Relaxed structures from a DFT study of Ge on Si's site next to O on C's site in SiC (P63mc); 4H polytype

They can include metastable forms, forms that only their symmetry keeps from distorting, and reference structures, such as a clean host or a free molecule. Many lattices were held, and may come from another functional. Learned potentials proposed many of the starting structures, and made any amorphous part.

A supercell with the defect (47 C, 1 Ge, 1 O and 47 Si atoms), relaxed in r2SCAN:
96
Lattice="9.2337 5.3311 0 -9.2337 5.3311 0 0 5.3311 10.0772" pbc="T T T"
Si -1.527 2.675 0.031
Si 0.002 5.324 0.005
Si 6.172 5.327 0.02
Si -4.617 7.994 0.002
Si -1.516 7.989 0.011
Si 1.547 7.994 -0.001
Si 0.028 10.659 0.037
C -1.543 2.683 1.923
C 1.536 2.664 1.888
C -6.168 5.33 1.872
C -3.087 5.334 1.884
C -0.006 5.328 1.903
C 3.079 5.335 1.874
C 6.145 5.332 1.906
C -4.631 8.003 1.884
C -1.526 7.997 1.89
C 1.541 7.993 1.891
C 4.617 7.977 1.856
C 0.007 10.658 1.918
Si -0.001 1.78 2.532
Si -4.641 4.425 2.468
Si 1.541 4.44 2.516
Si 4.608 4.447 2.521
Si -1.552 4.454 2.544
Si -6.16 7.104 2.514
Si -3.083 7.128 2.487
Si 0.004 7.106 2.529
Si 3.081 7.106 2.515
Si 6.154 7.11 2.527
Si -1.54 9.772 2.529
Si 1.537 9.767 2.526
C 4.563 9.755 4.335
C 1.537 4.441 4.407
C -6.164 7.104 4.407
C -3.097 7.144 4.363
C -0.003 7.103 4.422
C 3.081 7.116 4.417
C 6.153 7.112 4.421
C -4.63 9.787 4.409
C -1.551 9.765 4.42
C 1.517 9.768 4.413
C -0.008 12.445 4.425
C -1.592 4.475 4.472
Si -3.197 5.382 4.886
Si 3.074 5.345 5.041
Si -7.697 7.996 5.039
Si -4.634 8.019 5.018
Si -1.55 7.98 5.043
Si 1.536 7.995 5.044
Si 4.624 8.014 5.04
Si -3.083 10.664 5.041
Si -0.019 10.657 5.042
Si 3.045 10.655 5.019
Si 0.003 5.332 5.05
Si 7.685 8.003 5.054
O 5.596 10.862 6.494
C 0.123 5.276 6.91
C -1.571 7.942 6.922
C -4.641 8.039 6.91
C 1.548 7.991 6.929
C 4.684 8.076 6.937
C -0.029 10.633 6.929
C -6.125 10.698 6.927
C -3.071 10.66 6.928
C 3.001 10.659 6.913
C -1.492 13.303 6.934
C 1.562 13.309 6.926
Si 4.472 11.617 7.478
Ge -1.535 6.009 7.649
Si 1.571 6.224 7.56
Si -0.02 8.841 7.56
Si -6.159 8.918 7.552
Si -3.077 8.872 7.554
Si 3.087 8.896 7.555
Si 6.301 8.929 7.639
Si -1.536 11.534 7.56
Si 1.498 11.536 7.557
Si -4.582 11.59 7.555
Si 0.048 14.195 7.555
C -6.149 8.885 9.446
C -3.067 8.881 9.45
C 3.082 8.883 9.448
C 4.645 11.531 9.373
C -4.607 11.556 9.45
C 1.549 6.22 9.453
C 0.002 8.88 9.458
C 6.171 8.873 9.506
C -1.53 11.548 9.455
C 1.539 11.548 9.454
C 0.012 14.22 9.454
C -1.504 6.225 9.597
Si -4.603 7.985 10.043
Si 1.542 7.993 10.075
Si -6.15 10.665 10.064
Si -3.07 10.661 10.068
Si 3.087 10.657 10.055

A supercell with the defect (47 C, 1 Ge, 1 O and 47 Si atoms), relaxed in HSE06:
96
Lattice="9.2337 5.3311 0 -9.2337 5.3311 0 0 5.3311 10.0772" pbc="T T T"
Si -1.528 2.674 0.031
Si 0.002 5.323 0.005
Si 6.172 5.326 0.021
Si -4.616 7.995 0.001
Si -1.516 7.989 0.011
Si 0.028 10.658 0.038
C -1.543 2.683 1.924
C 1.536 2.664 1.889
C -6.168 5.33 1.871
C -3.087 5.334 1.885
C -0.006 5.327 1.904
C 3.079 5.335 1.874
C 6.144 5.332 1.907
C -4.632 8.003 1.883
C -1.525 7.997 1.89
C 1.541 7.993 1.891
C 4.617 7.976 1.856
C 0.007 10.657 1.919
Si -0.001 1.78 2.533
Si -4.641 4.425 2.467
Si 1.541 4.44 2.516
Si 4.608 4.447 2.521
Si -1.553 4.454 2.545
Si -6.16 7.104 2.513
Si -3.083 7.128 2.486
Si 0.004 7.106 2.529
Si 3.081 7.106 2.516
Si 6.154 7.11 2.528
Si -1.54 9.772 2.529
Si 1.537 9.767 2.526
C 4.561 9.754 4.334
C 1.537 4.44 4.408
C -6.164 7.104 4.407
C -3.097 7.145 4.361
C -0.002 7.103 4.422
C 3.082 7.116 4.417
C 6.153 7.112 4.422
C -4.631 9.787 4.41
C -1.552 9.764 4.421
C 1.517 9.768 4.413
C -0.008 12.445 4.425
C -1.592 4.475 4.473
Si -3.199 5.383 4.885
Si 0.003 5.331 5.049
Si 3.073 5.345 5.041
Si -7.697 7.996 5.039
Si -4.634 8.019 5.018
Si -1.551 7.98 5.042
Si 1.536 7.995 5.043
Si 4.624 8.014 5.04
Si -3.084 10.663 5.041
Si -0.019 10.657 5.042
Si 3.045 10.655 5.018
Si 7.685 8.003 5.054
O 5.593 10.864 6.491
C 0.121 5.276 6.911
C -1.572 7.935 6.924
C -4.641 8.04 6.91
C 1.548 7.991 6.93
C 4.688 8.079 6.939
C -0.03 10.631 6.93
C -6.124 10.699 6.928
C -3.07 10.66 6.928
C 3 10.658 6.913
C -1.491 13.302 6.935
C 1.563 13.308 6.926
Si 4.472 11.617 7.476
Si 1.572 6.223 7.559
Si -0.021 8.839 7.559
Si -6.159 8.919 7.552
Si -3.077 8.871 7.554
Si 3.088 8.896 7.555
Si 6.306 8.936 7.64
Si -1.536 11.534 7.56
Si 1.497 11.535 7.557
Si -4.581 11.592 7.555
Si 0.048 14.194 7.555
Ge -1.532 6.008 7.651
C -6.149 8.885 9.446
C -3.067 8.881 9.45
C 3.082 8.884 9.448
C 4.646 11.531 9.372
C -4.607 11.556 9.45
C 1.549 6.22 9.453
C 0.002 8.88 9.457
C 6.171 8.873 9.507
C -1.53 11.548 9.455
C 1.539 11.548 9.454
C 0.012 14.22 9.454
C -1.505 6.224 9.595
Si -4.604 7.984 10.042
Si 1.542 7.993 10.074
Si -6.15 10.665 10.064
Si -3.07 10.661 10.068
Si 3.088 10.657 10.054
Si 1.547 13.326 10.076

A supercell with the defect (47 C, 1 Ge, 1 O and 47 Si atoms), relaxed in PBEsol:
96
Lattice="9.2337 5.3311 0 -9.2337 5.3311 0 0 5.3311 10.0772" pbc="T T T"
Si -1.522 2.697 0.03
Si -9.208 5.345 0.025
Si 0.003 5.347 0.002
Si 6.176 5.351 0.004
C -1.544 2.686 1.916
C 1.536 2.667 1.887
C -6.166 5.332 1.878
C -3.087 5.331 1.887
C -0.007 5.338 1.898
C 3.078 5.328 1.878
C 6.149 5.331 1.894
C -4.619 7.999 1.886
C -1.547 8.003 1.887
C 1.536 7.998 1.886
C 4.614 7.983 1.867
C 0.006 10.66 1.91
Si -0.002 1.78 2.523
Si -4.637 4.43 2.486
Si 1.538 4.443 2.516
Si 4.613 4.443 2.521
Si -1.547 4.455 2.533
Si -6.16 7.107 2.514
Si -3.083 7.106 2.519
Si -0.003 7.114 2.523
Si 3.072 7.102 2.509
Si 6.153 7.11 2.52
Si -1.54 9.78 2.523
Si 1.538 9.771 2.527
C -1.557 4.448 4.443
C 1.534 4.439 4.406
C -6.161 7.102 4.41
C -3.085 7.086 4.44
C -0.008 7.108 4.417
C 3.065 7.094 4.403
C 6.147 7.107 4.414
C 4.578 9.75 4.367
C -4.621 9.768 4.413
C -1.547 9.777 4.408
C 1.528 9.768 4.416
C -0.004 12.441 4.416
Si -3.133 5.293 4.945
Si 0.001 5.333 5.045
Si 3.072 5.324 5.039
Si -7.699 7.999 5.038
Si -4.626 7.997 5.033
Si -1.538 8.01 5.044
Si 1.534 7.995 5.041
Si 4.594 7.982 5.026
Si 7.69 7.994 5.034
Si -3.083 10.661 5.039
Si -0.007 10.664 5.04
Si 3.058 10.654 5.03
O 5.73 10.377 6.703
C 0.068 5.312 6.91
C -4.595 7.973 6.916
C 1.534 7.997 6.926
C 4.584 7.967 6.915
C -1.509 8.112 6.903
C -6.144 10.654 6.925
C -3.079 10.678 6.924
C 0.001 10.699 6.927
C 3.057 10.664 6.921
C 1.545 13.331 6.923
C -1.551 13.359 6.92
Si 6.111 8.808 7.543
Si -3.065 8.903 7.548
Si 3.062 8.882 7.545
Si 4.571 11.554 7.55
Si 1.549 6.221 7.559
Ge -1.493 6.296 7.615
Si -6.154 8.878 7.55
Si 0.012 8.918 7.561
Si -4.624 11.539 7.553
Si -1.544 11.569 7.557
Si 1.534 11.569 7.555
Si 0.01 14.23 7.552
C 1.548 6.228 9.449
C -6.15 8.891 9.444
C -3.069 8.893 9.445
C 3.076 8.891 9.443
C 6.153 8.916 9.418
C 4.635 11.543 9.421
C -4.612 11.561 9.448
C 0.002 14.234 9.45
C 0.006 8.909 9.456
C -1.538 11.567 9.451
C 1.544 11.563 9.452
C -1.5 6.254 9.573
Si -4.607 7.999 10.054
Si 1.537 8.002 10.072
Si 4.614 8.006 10.068
Si -6.153 10.67 10.067
Si -3.075 10.671 10.068
Si 3.08 10.663 10.065
Si -1.535 13.343 10.066
Si 1.542 13.338 10.072

A supercell with the defect (47 C, 1 Ge, 1 O and 47 Si atoms), relaxed in RPBE:
96
Lattice="9.2337 5.3311 0 -9.2337 5.3311 0 0 5.3311 10.0772" pbc="T T T"
Si -1.526 2.681 0.035
Si 4.616 2.665 0
Si 0.002 5.327 0.005
Si 6.173 5.329 0.021
Si -1.519 7.993 0.006
Si 0.03 10.66 0.038
C -1.543 2.685 1.926
C 1.535 2.664 1.888
C -6.168 5.331 1.871
C -3.087 5.334 1.885
C -0.006 5.329 1.903
C 3.079 5.334 1.873
C 6.144 5.332 1.908
C -4.632 8.003 1.885
C -1.528 7.999 1.889
C 1.541 7.993 1.89
C 4.617 7.975 1.855
C 0.007 10.657 1.921
Si -0.001 1.78 2.532
Si -4.641 4.424 2.465
Si 1.541 4.44 2.515
Si 4.608 4.447 2.522
Si -1.551 4.456 2.545
Si -6.161 7.104 2.514
Si -3.083 7.127 2.488
Si 0.003 7.108 2.528
Si 3.08 7.106 2.516
Si 6.154 7.11 2.528
Si -1.541 9.772 2.529
Si 1.538 9.767 2.527
C 4.56 9.75 4.334
C 1.538 4.44 4.406
C -6.164 7.103 4.407
C -3.096 7.14 4.369
C -0.003 7.104 4.42
C 3.08 7.114 4.416
C 6.152 7.112 4.421
C -4.631 9.785 4.41
C -1.552 9.764 4.421
C 1.517 9.767 4.413
C -0.008 12.445 4.424
C -1.588 4.473 4.469
Si -3.192 5.371 4.877
Si 0.005 5.332 5.046
Si 3.073 5.343 5.041
Si -7.697 7.996 5.039
Si -4.634 8.016 5.019
Si -1.549 7.982 5.044
Si 1.535 7.995 5.043
Si 4.62 8.01 5.041
Si -3.084 10.663 5.041
Si -0.019 10.658 5.042
Si 3.046 10.654 5.019
Si 7.685 8.002 5.051
O 5.619 10.803 6.522
C 0.125 5.278 6.906
C -1.568 7.944 6.924
C -4.634 8.032 6.91
C 1.547 7.992 6.929
C 4.682 8.073 6.938
C -0.031 10.635 6.93
C -6.122 10.696 6.928
C -3.071 10.661 6.928
C 3.002 10.657 6.914
C -1.499 13.312 6.931
C 1.562 13.309 6.926
Si 4.473 11.612 7.489
Si 1.572 6.224 7.559
Si -0.021 8.843 7.56
Si -6.158 8.916 7.552
Si -3.074 8.874 7.554
Si 3.085 8.893 7.554
Si 6.287 8.944 7.626
Si -1.54 11.54 7.559
Si 1.496 11.537 7.557
Si -4.582 11.591 7.555
Si 0.043 14.198 7.554
Ge -1.531 6.021 7.653
C -6.149 8.885 9.445
C -3.066 8.883 9.45
C 3.081 8.884 9.447
C 4.646 11.532 9.377
C -4.607 11.557 9.449
C 1.55 6.221 9.452
C 0.003 8.884 9.457
C 6.167 8.879 9.499
C 1.539 11.55 9.454
C -1.53 11.551 9.454
C 0.011 14.223 9.452
C -1.502 6.231 9.605
Si -4.603 7.985 10.043
Si 1.542 7.994 10.074
Si -6.15 10.666 10.063
Si -3.07 10.664 10.067
Si 3.088 10.658 10.055
Si 1.546 13.327 10.075
